Relaxed structures from a DFT study of Sn on In's site at the coherent twin boundary on (111) in InP (F-43m); a rotation twin

They can include metastable forms, forms that only their symmetry keeps from distorting, and reference structures, such as a clean host or a free molecule. Many lattices were held, and may come from another functional. Learned potentials proposed many of the starting structures, and made any amorphous part.

A periodic cell with the fault and a point defect at one site (119 In, 120 P and 1 Sn atoms, charge +1), relaxed in r2SCAN:
240
Lattice="12.6145 -7.283 0 0 14.566 0 0 0 34.3467" pbc="T T T"
P 6.313 -3.645 2.563
P 10.52 -3.646 2.578
P 4.214 -0.005 2.558
P 8.416 -0.003 2.563
P 6.301 3.637 2.578
P 10.508 3.638 2.563
P 2.104 3.651 2.558
P 0 7.289 2.563
P 4.206 7.289 2.563
P 8.405 7.28 2.563
P 12.607 7.278 2.558
P 2.103 10.933 2.578
In 2.103 -1.197 3.394
In 6.319 -1.22 3.412
In 10.519 -1.213 3.42
In 0.016 2.419 3.394
In 4.191 2.419 3.394
In 8.409 2.422 3.42
In 12.611 2.432 3.419
In 2.103 6.082 3.412
In 6.302 6.07 3.42
In 10.502 6.063 3.411
In 4.21 9.715 3.42
In 8.412 9.705 3.419
P 8.423 -4.86 5.998
P 2.105 -1.184 6.009
P 6.32 -1.221 5.99
P 10.522 -1.223 5.998
P 0.029 2.411 6.009
P 4.179 2.412 6.009
P 8.399 2.423 5.998
P 2.104 6.081 5.99
P 6.299 6.061 5.998
P 10.503 6.062 5.99
P 0.003 9.722 5.998
P 4.204 9.721 5.998
In 4.235 -2.426 6.881
In 8.421 -2.434 6.871
Sn 2.105 1.212 6.86
In 6.32 1.187 6.88
In 10.514 1.213 6.865
In 8.401 4.85 6.87
In 0.018 4.878 6.88
In 4.19 4.878 6.881
In 12.588 4.857 6.881
In 2.103 8.507 6.87
In 6.309 8.497 6.865
In 10.502 8.47 6.881
P 8.412 -2.429 9.447
P 2.103 1.213 9.407
P 10.514 1.213 9.442
P 8.41 4.854 9.446
P 2.104 8.497 9.447
P 6.309 8.496 9.442
P 4.215 -2.431 9.451
P 6.316 1.207 9.45
P 0.003 4.863 9.45
P 4.204 4.864 9.451
P 12.607 4.852 9.45
P 10.506 8.489 9.451
In 12.591 -4.842 10.297
In 6.315 -1.218 10.321
In 10.507 -1.21 10.312
In 4.23 2.441 10.296
In 8.418 2.429 10.312
In 2.103 6.076 10.321
In 6.314 6.074 10.312
In 10.506 6.064 10.321
In 0 9.702 10.312
In 4.207 9.702 10.312
In 8.404 9.712 10.313
In 2.103 13.323 10.297
P 2.104 -1.204 12.863
P 6.312 -1.216 12.885
P 10.516 -1.214 12.879
P 0.009 2.423 12.863
P 4.197 2.422 12.863
P 8.409 2.425 12.878
P 2.103 6.073 12.885
P 6.305 6.069 12.879
P 10.509 6.066 12.885
P -0.001 9.713 12.879
P 4.207 9.713 12.879
P 8.412 9.708 12.879
In 6.311 -3.645 13.746
In 10.516 -3.644 13.733
In 4.209 -0.002 13.738
In 8.414 -0.001 13.746
In 2.103 3.645 13.738
In 6.304 3.639 13.733
In 10.51 3.638 13.746
In 0 7.286 13.746
In 4.207 7.286 13.746
In 8.407 7.281 13.746
In 12.612 7.281 13.737
In 2.103 10.928 13.733
P 6.309 -3.642 16.314
P 10.517 -3.644 16.304
P 0.002 0.001 16.306
P 4.204 0 16.307
P 8.411 -0.001 16.314
P 2.103 3.64 16.306
P 6.304 3.639 16.303
P 10.511 3.641 16.313
P 0.001 7.284 16.314
P 4.205 7.284 16.313
P 8.409 7.282 16.313
P 2.103 10.929 16.303
In 10.513 -6.07 17.17
In 4.205 -2.427 17.17
In 8.414 -2.43 17.17
In 2.103 1.214 17.171
In 6.307 1.213 17.171
In 10.513 1.214 17.175
In 0.001 4.855 17.17
In 4.205 4.855 17.17
In 8.406 4.853 17.17
In 2.103 8.501 17.17
In 6.308 8.497 17.175
In 0 12.139 17.17
P 10.513 -6.069 19.741
P 4.204 -2.427 19.742
P 8.412 -2.429 19.741
P 2.102 1.214 19.742
P 6.306 1.214 19.742
P 10.512 1.214 19.746
P 0 4.855 19.742
P 4.204 4.855 19.741
P 8.407 4.854 19.741
P 2.102 8.499 19.741
P 6.307 8.497 19.745
P 0 12.139 19.741
In 8.41 -4.856 20.602
In 2.102 -1.213 20.601
In 6.308 -1.214 20.599
In 10.513 -1.214 20.602
In 0 2.427 20.601
In 4.204 2.427 20.601
In 8.409 2.427 20.602
In 2.102 6.071 20.599
In 6.306 6.069 20.601
In 10.51 6.068 20.599
In 0 9.712 20.602
In 4.204 9.712 20.602
P 8.409 -4.855 23.174
P 2.102 -1.213 23.174
P 6.307 -1.214 23.172
P 10.512 -1.214 23.174
P 0 2.428 23.174
P 4.204 2.428 23.174
P 8.409 2.428 23.174
P 2.102 6.07 23.172
P 6.306 6.069 23.174
P 10.511 6.069 23.172
P -0.001 9.712 23.174
P 4.204 9.711 23.174
In 12.613 -7.283 24.035
In 6.307 -3.641 24.034
In 10.512 -3.642 24.034
In 4.205 0 24.034
In 8.409 0 24.034
In 2.102 3.642 24.034
In 6.306 3.642 24.034
In 10.511 3.642 24.034
In 0 7.283 24.034
In 4.203 7.283 24.034
In 8.409 7.283 24.034
In 2.102 10.925 24.034
P 12.613 -7.283 26.617
P 6.306 -3.641 26.616
P 10.511 -3.641 26.616
P 4.205 0 26.617
P 8.408 0 26.616
P 2.102 3.643 26.617
P 6.306 3.642 26.616
P 10.511 3.642 26.616
P -0.001 7.283 26.617
P 4.204 7.283 26.616
P 8.409 7.283 26.616
P 2.102 10.925 26.616
In 8.409 -4.855 27.468
In 2.102 -1.213 27.468
In 6.307 -1.214 27.471
In 10.511 -1.213 27.468
In -0.001 2.428 27.468
In 4.204 2.428 27.468
In 8.409 2.428 27.468
In 2.102 6.07 27.471
In 6.307 6.069 27.467
In 10.511 6.069 27.471
In -0.001 9.711 27.468
In 4.204 9.711 27.468
P 8.409 -4.855 30.045
P 12.613 -4.854 30.047
P 2.102 -1.214 30.046
P 6.308 -1.214 30.049
P 10.511 -1.213 30.045
P 4.204 2.428 30.046
P 8.409 2.428 30.045
P 2.102 6.071 30.049
P 6.307 6.07 30.045
P 10.51 6.069 30.049
P -0.001 9.711 30.045
P 4.204 9.711 30.045
In 10.51 -6.068 30.897
In 4.204 -2.428 30.897
In 8.411 -2.428 30.9
In 12.613 -2.426 30.897
In 2.102 1.214 30.895
In 6.307 1.215 30.897
In 10.511 1.214 30.896
In 4.205 4.857 30.897
In 8.407 4.855 30.9
In 2.102 8.5 30.9
In 6.307 8.497 30.896
In -0.001 12.138 30.897
P 10.509 -6.069 33.479
P 8.414 -2.43 33.482
P 12.613 -2.425 33.479
P 2.102 1.214 33.477
P 6.31 1.214 33.479
P 10.512 1.214 33.476
P 4.206 4.858 33.479
P 8.404 4.853 33.482
P 12.613 4.853 33.479
P 2.102 8.503 33.482
P 6.307 8.497 33.476
P 4.205 12.136 33.479
In 6.31 -3.643 34.328
In 10.517 -3.644 34.336
In 4.207 -0.001 34.318
In 8.412 -0.002 34.328
In 2.102 3.644 34.318
In 6.302 3.639 34.337
In 10.509 3.64 34.328
In 0 7.287 34.328
In 4.205 7.287 34.328
In 8.406 7.281 34.328
In 12.613 7.282 34.318
In 2.102 10.93 34.337

A periodic cell with the fault and a point defect at one site (119 In, 120 P and 1 Sn atoms, charge +1), relaxed in r2SCAN:
240
Lattice="12.6145 -7.283 0 0 14.566 0 0 0 34.3467" pbc="T T T"
P 6.309 -3.64 2.567
P 10.514 -3.644 2.568
P 4.206 -0.005 2.562
P 8.412 -0.001 2.565
P 2.1 3.643 2.562
P 6.312 3.643 2.562
P 10.512 3.639 2.568
P 0.004 7.282 2.567
P 4.206 7.283 2.565
P 8.409 7.282 2.568
P 2.103 10.925 2.568
P 0 14.564 2.565
In 8.411 -4.856 3.418
In 2.102 -1.213 3.417
In 6.31 -1.213 3.417
In 10.515 -1.215 3.415
In 0.002 2.424 3.417
In 4.206 2.427 3.389
In 8.41 2.425 3.417
In 2.106 6.069 3.417
In 6.306 6.069 3.417
In 10.512 6.068 3.415
In 0.002 9.71 3.418
In 4.207 9.711 3.415
P 8.411 -4.856 5.999
P 2.103 -1.213 6.002
P 6.309 -1.212 6.002
P 10.514 -1.214 5.996
P 0.002 2.425 6.003
P 4.206 2.427 5.976
P 8.409 2.426 6.003
P 2.106 6.067 6.003
P 6.307 6.068 6.003
P 10.513 6.068 5.996
P 0.001 9.71 5.999
P 4.206 9.71 5.995
In 2.113 1.218 6.832
In 6.298 1.219 6.833
In 4.207 4.843 6.833
In 8.414 -2.428 6.855
In 10.515 1.211 6.855
In 0 4.855 6.851
In 8.413 4.856 6.851
In 12.613 4.854 6.855
In 2.105 8.498 6.855
In 6.307 8.498 6.855
In 10.512 8.494 6.855
In 4.206 12.136 6.85
P 10.524 -6.067 9.441
P 8.402 -2.419 9.441
P 12.604 -2.423 9.437
P 10.501 1.217 9.441
P 8.421 4.861 9.437
P 2.107 8.485 9.44
P 6.304 8.485 9.441
P 0.009 12.146 9.44
P 4.205 12.127 9.437
P 2.131 1.23 9.453
P 6.277 1.231 9.455
P 4.205 4.823 9.455
In 8.41 -4.855 10.301
In 12.603 -4.832 10.318
In 6.292 -1.236 10.318
In 10.503 -1.208 10.309
Sn 4.203 2.427 10.304
In 8.422 2.451 10.318
In 2.075 6.067 10.318
In 6.335 6.067 10.318
In 10.523 6.074 10.31
In 0.001 9.71 10.301
In 4.205 9.7 10.309
In 2.117 13.329 10.318
P 4.204 2.428 12.842
P 8.409 -4.855 12.872
P 12.607 -4.86 12.882
P 6.314 -1.217 12.881
P 10.513 -1.214 12.878
P 8.416 2.423 12.881
P 2.103 6.079 12.881
P 6.306 6.078 12.881
P 10.51 6.068 12.878
P 0 9.711 12.872
P 4.204 9.714 12.878
P 2.094 13.349 12.881
In 10.504 -3.639 13.745
In 4.204 -0.029 13.732
In 8.416 -0.004 13.749
In 12.608 0.007 13.745
In 10.519 3.644 13.745
In 2.076 3.657 13.732
In 6.332 3.656 13.732
In 4.204 7.292 13.749
In 8.415 7.289 13.745
In 12.606 7.279 13.75
In 2.1 10.917 13.745
In 6.309 10.917 13.745
P 6.307 -3.639 16.312
P 10.512 -3.643 16.312
P 4.204 0.011 16.298
P 8.411 -0.001 16.315
P 2.11 3.637 16.299
P 6.297 3.637 16.298
P 10.51 3.64 16.312
P 0.001 7.284 16.312
P 4.204 7.287 16.315
P 8.406 7.284 16.312
P 12.611 7.282 16.315
P 2.1 10.927 16.312
In 4.203 -2.423 17.167
In 8.411 -2.429 17.177
In 2.098 1.213 17.173
In 6.309 1.213 17.173
In 10.514 1.213 17.178
In 0.002 4.854 17.167
In 4.204 4.86 17.173
In 8.405 4.854 17.167
In 12.611 4.854 17.177
In 2.101 8.5 17.177
In 6.306 8.5 17.178
In 10.508 8.496 17.177
P 10.51 -6.069 19.745
P 4.204 -2.423 19.737
P 8.409 -2.427 19.745
P 2.103 1.215 19.742
P 6.305 1.215 19.742
P 10.512 1.214 19.746
P 0.003 4.854 19.738
P 4.204 4.855 19.742
P 8.405 4.854 19.738
P 12.612 4.856 19.745
P 2.102 8.498 19.745
P 6.306 8.499 19.745
In 8.409 -4.855 20.607
In 2.101 -1.213 20.603
In 6.306 -1.213 20.604
In 10.514 -1.215 20.602
In -0.001 2.428 20.603
In 4.204 2.428 20.605
In 8.408 2.428 20.604
In 2.102 6.07 20.604
In 6.306 6.07 20.604
In 10.508 6.068 20.602
In -0.001 9.711 20.606
In 4.203 9.715 20.602
P 8.409 -4.855 23.176
P 2.102 -1.213 23.174
P 6.306 -1.213 23.174
P 10.513 -1.214 23.173
P 0 2.428 23.174
P 4.204 2.428 23.175
P 8.408 2.428 23.174
P 2.102 6.069 23.174
P 6.306 6.069 23.174
P 10.51 6.068 23.173
P -0.001 9.711 23.176
P 4.204 9.713 23.173
In 12.613 -7.283 24.035
In 6.306 -3.641 24.038
In 10.512 -3.642 24.037
In 4.204 0 24.038
In 8.41 0 24.036
In 2.101 3.642 24.038
In 6.306 3.642 24.038
In 10.511 3.641 24.037
In -0.001 7.283 24.038
In 4.204 7.284 24.036
In 8.408 7.283 24.037
In 2.101 10.925 24.037
P 6.307 -3.641 26.617
P 10.512 -3.642 26.617
P -0.001 0 26.615
P 4.205 0 26.617
P 8.41 0 26.616
P 2.102 3.641 26.617
P 6.307 3.641 26.618
P 10.511 3.641 26.617
P 0 7.283 26.617
P 4.205 7.283 26.616
P 8.409 7.283 26.617
P 2.102 10.924 26.617
In 8.409 -4.855 27.472
In 2.102 -1.214 27.472
In 6.308 -1.214 27.472
In 10.512 -1.214 27.472
In 0 2.427 27.472
In 4.205 2.428 27.472
In 8.41 2.427 27.472
In 2.103 6.069 27.472
In 6.307 6.069 27.472
In 10.512 6.069 27.472
In 0 9.71 27.472
In 4.205 9.71 27.472
P 8.41 -4.856 30.047
P 2.102 -1.215 30.047
P 6.308 -1.215 30.048
P 10.512 -1.214 30.047
P 0 2.427 30.047
P 4.205 2.427 30.048
P 8.41 2.427 30.048
P 2.103 6.069 30.047
P 6.308 6.069 30.047
P 10.513 6.069 30.047
P 0 9.71 30.047
P 4.205 9.709 30.047
In 10.512 -6.07 30.902
In 4.205 -2.429 30.9
In 8.41 -2.428 30.902
In 2.103 1.213 30.9
In 6.308 1.213 30.9
In 10.513 1.213 30.902
In 0 4.855 30.9
In 4.205 4.855 30.9
In 8.411 4.855 30.9
In 2.103 8.497 30.902
In 6.308 8.496 30.902
In 0 12.137 30.902
P 10.512 -6.07 33.481
P 8.411 -2.429 33.481
P 2.103 1.213 33.479
P 6.308 1.213 33.479
P 10.514 1.213 33.48
P -0.001 4.855 33.478
P 4.206 4.855 33.479
P 8.412 4.856 33.478
P 2.104 8.497 33.481
P 6.308 8.497 33.48
P 0 12.137 33.48
P 4.206 12.136 33.478
In 6.309 -3.641 34.332
In 10.514 -3.643 34.333
In 0.001 -0.001 34.33
In 4.206 -0.002 34.327
In 8.411 -0.001 34.331
In 2.102 3.642 34.327
In 6.31 3.642 34.327
In 10.513 3.64 34.333
In 0.002 7.282 34.332
In 4.206 7.282 34.331
In 8.41 7.282 34.333
In 2.103 10.925 34.333

A periodic cell with the fault and a point defect at one site (119 In, 120 P and 1 Sn atoms, charge +1), relaxed in r2SCAN:
240
Lattice="12.6145 -7.283 0 0 14.566 0 0 0 34.3467" pbc="T T T"
P 6.304 -3.629 2.564
P 10.522 -3.645 2.564
P 4.204 0.032 2.578
P 8.419 -0.005 2.558
P 2.129 3.626 2.578
P 6.279 3.626 2.578
P 10.499 3.638 2.564
P 0.008 7.276 2.563
P 4.204 7.295 2.557
P 8.399 7.276 2.564
P 12.603 7.277 2.557
P 2.103 10.936 2.564
In 8.409 -4.855 3.428
In 12.602 -4.88 3.442
In 6.334 -1.211 3.442
In 10.521 -1.219 3.431
Sn 4.204 2.428 3.428
In 8.421 2.403 3.443
In 2.117 6.093 3.442
In 6.291 6.093 3.443
In 10.501 6.064 3.431
In -0.001 9.711 3.428
In 4.204 9.723 3.431
In 2.074 13.354 3.442
P 8.409 -4.855 5.998
P 12.607 -4.85 6.005
P 6.306 -1.222 6.005
P 10.51 -1.213 6
P 4.204 2.428 5.967
P 8.415 2.433 6.005
P 2.094 6.073 6.005
P 6.314 6.073 6.006
P 10.513 6.07 6
P -0.001 9.711 5.998
P 4.204 9.709 6
P 2.102 13.344 6.005
In 8.416 -2.432 6.874
In 12.607 -2.423 6.876
In 2.075 1.199 6.861
In 6.332 1.199 6.862
In 10.519 1.211 6.875
In 4.204 4.885 6.861
In 8.417 4.86 6.877
In 12.607 4.851 6.874
In 2.101 8.505 6.874
In 6.307 8.505 6.874
In 10.504 8.494 6.874
In 4.204 12.13 6.876
P 10.512 -6.069 9.447
P 4.205 -2.429 9.448
P 8.409 -2.428 9.447
P 2.108 1.218 9.433
P 6.3 1.217 9.434
P 10.512 1.214 9.447
P 4.204 4.848 9.434
P -0.001 4.856 9.448
P 8.41 4.856 9.448
P 2.102 8.497 9.447
P 6.307 8.497 9.447
P 0 12.139 9.447
In 8.409 -4.856 10.31
In 2.103 -1.213 10.303
In 6.306 -1.213 10.304
In 10.51 -1.214 10.31
In 0.001 2.428 10.303
In 4.204 2.427 10.313
In 8.408 2.427 10.304
In 2.103 6.068 10.304
In 6.306 6.068 10.304
In 10.512 6.07 10.311
In -0.001 9.711 10.31
In 4.204 9.709 10.31
P 8.41 -4.856 12.878
P 2.103 -1.211 12.872
P 6.309 -1.211 12.873
P 10.514 -1.215 12.878
P 0.003 2.426 12.872
P 4.205 2.427 12.878
P 8.408 2.426 12.873
P 2.106 6.068 12.873
P 6.305 6.068 12.873
P 10.512 6.069 12.878
P 0 9.71 12.878
P 4.205 9.711 12.878
In 6.308 -3.64 13.736
In 10.514 -3.643 13.736
In 0 -0.001 13.738
In 4.205 -0.002 13.737
In 8.411 -0.001 13.738
In 2.102 3.642 13.737
In 6.309 3.642 13.737
In 10.511 3.64 13.736
In 0.002 7.282 13.736
In 4.205 7.284 13.738
In 8.408 7.282 13.736
In 2.102 10.926 13.736
P 6.308 -3.641 16.308
P 10.514 -3.642 16.308
P 0.001 0 16.308
P 4.206 0 16.308
P 8.411 0 16.309
P 2.104 3.641 16.308
P 6.308 3.641 16.308
P 10.512 3.641 16.308
P 0.002 7.282 16.308
P 4.206 7.283 16.309
P 8.41 7.282 16.308
P 2.104 10.925 16.308
In 10.513 -6.07 17.167
In 4.206 -2.428 17.168
In 8.411 -2.429 17.167
In 2.103 1.213 17.168
In 6.308 1.213 17.168
In 10.514 1.213 17.167
In 0.001 4.855 17.168
In 4.206 4.855 17.168
In 8.41 4.855 17.168
In 2.103 8.497 17.167
In 6.309 8.497 17.167
In 0.001 12.138 17.167
P 10.513 -6.07 19.741
P 4.206 -2.428 19.742
P 8.411 -2.428 19.741
P 2.104 1.214 19.741
P 6.309 1.214 19.742
P 10.514 1.213 19.741
P 0.002 4.855 19.742
P 4.206 4.855 19.742
P 8.411 4.855 19.742
P 2.104 8.497 19.741
P 6.309 8.497 19.741
P 0.001 12.138 19.741
In 8.411 -4.856 20.598
In 2.103 -1.214 20.598
In 6.309 -1.214 20.598
In 10.513 -1.214 20.597
In 0.001 2.427 20.598
In 4.206 2.427 20.598
In 8.411 2.427 20.598
In 2.104 6.069 20.598
In 6.308 6.069 20.598
In 10.514 6.069 20.597
In 0.001 9.71 20.598
In 4.206 9.71 20.597
P 8.411 -4.856 23.173
P 2.103 -1.214 23.173
P 6.309 -1.214 23.173
P 10.513 -1.214 23.173
P 0.001 2.427 23.173
P 4.206 2.427 23.174
P 8.411 2.426 23.173
P 2.104 6.069 23.173
P 6.308 6.069 23.173
P 10.513 6.069 23.173
P 0.001 9.711 23.173
P 4.206 9.71 23.173
In 6.308 -3.642 24.03
In 10.513 -3.642 24.03
In 0 -0.001 24.034
In 4.206 -0.001 24.031
In 8.411 -0.001 24.033
In 2.103 3.641 24.031
In 6.308 3.641 24.031
In 10.513 3.641 24.03
In 0.001 7.282 24.03
In 4.206 7.283 24.033
In 8.411 7.282 24.03
In 2.104 10.924 24.03
P 6.308 -3.642 26.615
P 10.513 -3.641 26.615
P 4.206 -0.001 26.616
P 8.412 -0.001 26.619
P 2.103 3.642 26.616
P 6.308 3.642 26.616
P 10.512 3.641 26.615
P 0.001 7.283 26.615
P 4.205 7.285 26.619
P 8.41 7.283 26.615
P 2.103 10.925 26.615
P -0.001 14.565 26.619
In 8.411 -4.855 27.463
In 2.103 -1.214 27.466
In 6.308 -1.215 27.465
In 10.516 -1.215 27.468
In 0 2.428 27.466
In 4.206 2.428 27.463
In 8.411 2.428 27.465
In 2.103 6.07 27.466
In 6.309 6.07 27.465
In 10.51 6.068 27.468
In 0.001 9.711 27.463
In 4.206 9.714 27.469
P 8.41 -4.855 30.043
P 12.612 -4.855 30.047
P 6.309 -1.216 30.047
P 10.518 -1.217 30.05
P 4.205 2.428 30.045
P 8.412 2.428 30.047
P 2.102 6.072 30.047
P 6.308 6.072 30.046
P 10.506 6.066 30.05
P 0 9.711 30.043
P 4.205 9.718 30.05
P 2.101 13.35 30.047
In 4.205 -2.421 30.904
In 8.413 -2.429 30.894
In 2.101 1.213 30.886
In 6.309 1.213 30.886
In 10.515 1.212 30.894
In 0.006 4.852 30.904
In 4.205 4.858 30.886
In 8.404 4.852 30.904
In 12.611 4.854 30.894
In 2.103 8.501 30.894
In 6.307 8.501 30.894
In 10.509 8.495 30.894
P 4.204 -2.418 33.492
P 8.415 -2.431 33.475
P 2.093 1.209 33.473
P 6.315 1.209 33.473
P 10.517 1.211 33.476
P 0.007 4.851 33.492
P 4.204 4.866 33.473
P 8.4 4.851 33.493
P 12.608 4.852 33.476
P 2.101 8.504 33.475
P 6.307 8.504 33.475
P 10.505 8.494 33.476
In 6.311 -3.636 34.332
In 10.514 -3.647 34.332
In 4.204 0.018 34.309
In 8.42 -0.006 34.325
In 2.117 3.633 34.309
In 6.291 3.633 34.309
In 10.509 3.635 34.332
In 0.006 7.285 34.331
In 4.204 7.297 34.325
In 8.402 7.285 34.332
In 12.602 7.277 34.325
In 2.097 10.93 34.332

A periodic cell with the fault and a point defect at one site (119 In, 120 P and 1 Sn atoms, charge +1), relaxed in r2SCAN:
240
Lattice="12.6145 -7.283 0 0 14.566 0 0 0 34.3467" pbc="T T T"
P 6.308 -3.641 2.567
P 10.512 -3.641 2.566
P 0.001 0 2.567
P 4.206 0 2.567
P 8.41 0 2.571
P 2.104 3.642 2.566
P 6.309 3.642 2.567
P 10.513 3.641 2.566
P 0.001 7.282 2.567
P 4.206 7.283 2.571
P 8.41 7.283 2.566
P 2.103 10.924 2.567
In 8.41 -4.855 3.417
In 2.104 -1.214 3.416
In 6.307 -1.215 3.42
In 10.514 -1.214 3.42
In 0.001 2.429 3.415
In 4.207 2.428 3.417
In 8.411 2.429 3.42
In 2.102 6.069 3.42
In 6.31 6.069 3.42
In 10.512 6.069 3.415
In 0.001 9.71 3.417
In 4.206 9.712 3.42
P 8.409 -4.854 5.997
P 2.103 -1.214 5.997
P 6.304 -1.214 6.001
P 10.515 -1.217 6.001
P 0.001 2.428 5.997
P 4.207 2.429 5.997
P 8.411 2.431 6.001
P 2.101 6.067 6.001
P 6.311 6.069 6.001
P 10.512 6.069 5.996
P 0.001 9.709 5.997
P 4.204 9.714 6.001
In 10.512 -6.068 6.843
In 2.104 1.215 6.843
In 0.001 12.137 6.843
In 4.202 -2.425 6.861
In 8.409 -2.426 6.851
In 6.31 1.215 6.851
In 10.512 1.212 6.851
In 0.001 4.851 6.861
In 4.207 4.857 6.851
In 8.414 4.858 6.861
In 2.103 8.495 6.851
In 6.306 8.498 6.851
P 10.503 -6.064 9.436
P 8.405 -2.425 9.439
P 2.111 1.219 9.436
P 6.312 1.217 9.439
P 10.512 1.208 9.439
P 4.21 4.858 9.439
P 2.102 8.491 9.439
P 6.302 8.5 9.439
P 0 12.129 9.436
P 4.197 -2.423 9.456
P 0 4.847 9.455
P 8.417 4.86 9.455
In 8.399 -4.849 10.287
In 2.087 -1.205 10.27
In 6.305 -1.208 10.293
In 10.508 -1.218 10.293
In 0 2.41 10.271
In 4.215 2.434 10.287
In 8.415 2.426 10.293
In 2.106 6.065 10.293
In 6.309 6.075 10.293
In 10.527 6.078 10.27
In -0.001 9.698 10.287
In 4.198 9.709 10.293
P 8.4 -4.849 12.865
P 2.075 -1.198 12.885
P 6.296 -1.21 12.871
P 10.514 -1.225 12.871
P 0 2.397 12.885
P 4.215 2.434 12.866
P 8.418 2.436 12.871
P 2.1 6.058 12.871
P 6.318 6.074 12.871
P 10.539 6.085 12.884
P -0.001 9.699 12.866
P 4.196 9.718 12.871
In 6.297 -3.636 13.739
Sn -0.001 0 13.734
In 8.409 0 13.734
In 6.317 3.648 13.739
In -0.001 7.272 13.739
In 4.204 7.283 13.735
In 10.484 -3.643 13.751
In 4.216 0.025 13.75
In 2.129 3.64 13.75
In 10.527 3.619 13.751
In 8.397 7.308 13.751
In 2.086 10.902 13.751
P 6.309 -3.643 16.309
P 10.513 -3.633 16.314
P -0.001 -0.001 16.273
P 4.211 -0.006 16.314
P 8.409 0 16.305
P 12.613 0.003 16.309
P 6.304 3.64 16.309
P 10.504 3.639 16.314
P 2.1 3.65 16.313
P 4.204 7.283 16.305
P 8.402 7.278 16.314
P 2.11 10.922 16.314
In 10.486 -6.055 17.165
In 4.212 -2.433 17.182
In 8.403 -2.423 17.178
In 2.126 1.228 17.165
In 6.313 1.216 17.178
In 10.509 1.206 17.178
In -0.001 4.865 17.182
In 4.209 4.86 17.178
In 8.4 4.85 17.182
In 2.103 8.489 17.178
In 6.299 8.499 17.178
In -0.001 12.109 17.165
P 10.521 -6.075 19.731
P 4.207 -2.43 19.748
P 8.412 -2.428 19.745
P 2.093 1.208 19.731
P 6.305 1.211 19.745
P 10.51 1.215 19.745
P 0 4.858 19.747
P 4.202 4.855 19.745
P 8.407 4.853 19.747
P 2.103 8.499 19.745
P 6.308 8.494 19.745
P 0 12.148 19.731
In 8.413 -4.858 20.6
In 2.105 -1.216 20.606
In 6.309 -1.216 20.61
In 10.511 -1.212 20.61
In -0.001 2.431 20.606
In 4.2 2.425 20.6
In 8.406 2.425 20.61
In 2.102 6.072 20.61
In 6.304 6.067 20.61
In 10.508 6.067 20.606
In -0.001 9.715 20.6
In 4.206 9.708 20.61
P 8.413 -4.858 23.17
P 2.101 -1.214 23.174
P 6.307 -1.215 23.178
P 10.511 -1.213 23.178
P -0.001 2.426 23.174
P 4.2 2.425 23.169
P 8.408 2.427 23.177
P 2.101 6.07 23.177
P 6.305 6.068 23.177
P 10.512 6.069 23.173
P -0.001 9.715 23.17
P 4.205 9.71 23.178
In 6.309 -3.644 24.04
In 10.511 -3.642 24.041
In -0.001 0 24.041
In 4.204 -0.001 24.041
In 8.409 -0.001 24.044
In 2.101 3.641 24.04
In 6.303 3.639 24.039
In 10.51 3.641 24.04
In -0.001 7.286 24.039
In 4.204 7.282 24.044
In 8.409 7.282 24.04
In 2.102 10.924 24.041
P 6.308 -3.643 26.617
P 10.512 -3.642 26.618
P -0.001 0 26.618
P 4.204 -0.001 26.618
P 8.409 -0.001 26.62
P 2.102 3.641 26.618
P 6.305 3.64 26.617
P 10.511 3.641 26.618
P 0 7.284 26.617
P 4.204 7.283 26.62
P 8.409 7.282 26.618
P 2.102 10.924 26.618
In 8.41 -4.856 27.477
In 2.102 -1.214 27.476
In 6.307 -1.215 27.476
In 10.513 -1.214 27.476
In 0 2.427 27.476
In 4.204 2.427 27.477
In 8.409 2.428 27.476
In 2.101 6.069 27.476
In 6.307 6.068 27.476
In 10.512 6.069 27.476
In 0 9.711 27.477
In 4.205 9.711 27.476
P 8.41 -4.856 30.05
P 2.102 -1.214 30.049
P 6.307 -1.214 30.049
P 10.512 -1.214 30.049
P 0 2.427 30.049
P 4.205 2.427 30.05
P 8.41 2.428 30.049
P 2.102 6.069 30.049
P 6.307 6.069 30.049
P 10.512 6.069 30.049
P 0 9.71 30.05
P 4.205 9.711 30.049
In 10.512 -6.069 30.905
In 4.205 -2.428 30.906
In 8.41 -2.427 30.906
In 2.103 1.214 30.906
In 6.308 1.213 30.906
In 10.512 1.213 30.905
In 0 4.855 30.905
In 4.205 4.856 30.906
In 8.41 4.855 30.905
In 2.103 8.496 30.906
In 6.307 8.496 30.905
In 0 12.138 30.906
P 10.513 -6.069 33.481
P 4.205 -2.428 33.481
P 8.41 -2.427 33.482
P 2.103 1.214 33.482
P 6.308 1.213 33.482
P 10.512 1.213 33.482
P 0 4.855 33.481
P 4.205 4.856 33.482
P 8.41 4.855 33.481
P 2.103 8.496 33.482
P 6.307 8.496 33.482
P 0.001 12.138 33.482
In 6.308 -3.642 34.335
In 10.513 -3.641 34.334
In 0.001 0 34.335
In 4.206 0 34.335
In 8.41 0 34.338
In 2.103 3.642 34.335
In 6.308 3.642 34.335
In 10.513 3.641 34.335
In 0.001 7.283 34.335
In 4.206 7.283 34.338
In 8.41 7.283 34.334
In 2.103 10.924 34.335
